Relaxed point defects in Zr3Y2Si3 (Cmcm)

Each is one defect in a periodic cell, named by the atoms that it adds and removes. Nearby atoms may have rearranged, and its site needn't be the most stable one. Unless it was free, the lattice is the bulk crystal's, which may come from another functional.

One interstitial He atom (HeSi6Y4Zr6), relaxed in r2SCAN with the lattice free:
17
Lattice="0 0.007 5.8113 7.0726 4.1919 0.0051 -14.1451 0 0" pbc="T T T"
Zr -0.031 2.239 1.251
Y -8.949 2.947 1.303
Y -5.258 2.947 1.303
Si -7.104 0.784 1.422
Si -11.5 1.506 1.393
Si -2.707 1.506 1.393
He -7.104 4.041 2.818
Zr -2.409 4.055 2.828
Zr 2.346 4.055 2.828
Si -0.031 3.133 4.229
Y -12.33 0.97 4.348
Y -1.877 0.97 4.348
Si -9.78 2.411 4.259
Si -4.428 2.411 4.259
Zr -7.104 1.679 4.402
Zr -2.364 4.058 5.734
Zr 2.302 4.058 5.734
